Relaxed surfaces of Mn3Co2Te (Cmcm)

Miller indices refer to the conventional cell with roughly a = 4.1 Å, b = 20.8 Å, c = 4.1 Å. A slab's termination, or an adsorbate's site, needn't be the most stable one. Unless it was free, the lattice is the bulk crystal's, which may come from another functional.

A (010) slab (8 Co, 12 Mn and 4 Te atoms, net moment 0.2 μB), relaxed in r2SCAN:
24
Lattice="4.1981 0 0 0 4.2006 0 0 0 32.0331" pbc="T T F"
Te 1.05 2.1 7.078
Mn 3.149 0 7.358
Co 1.05 0 8.727
Co 3.149 2.1 8.734
Mn 1.05 2.1 10.116
Mn 3.149 0 10.158
Mn 1.05 0 11.636
Mn 3.149 2.1 11.647
Co 1.05 2.1 13.049
Co 3.149 0 13.059
Mn 1.05 0 14.471
Te 3.149 2.1 14.649
Te 1.05 0 17.384
Mn 3.149 2.1 17.563
Co 3.149 0 18.984
Co 1.05 2.1 18.974
Mn 1.05 0 20.386
Mn 3.149 2.1 20.398
Mn 3.149 0 21.917
Mn 1.05 2.1 21.875
Co 1.05 0 23.299
Co 3.149 2.1 23.306
Mn 1.05 2.1 24.675
Te 3.149 0 24.955
